Relaxed crystal structures

Ta2NbCo9 (R-3m), relaxed in r2SCAN:
{"group": "R-3m", "cell": {"a": 5.131, "c": 18.716}, "sites": [["Ta", "6c", 0, 0, 0.218], ["Nb", "3a", 0, 0, 0], ["Co", "9e", 0.5, 0, 0], ["Co", "18h", 0.1579, 0.8421, 0.5565]]}
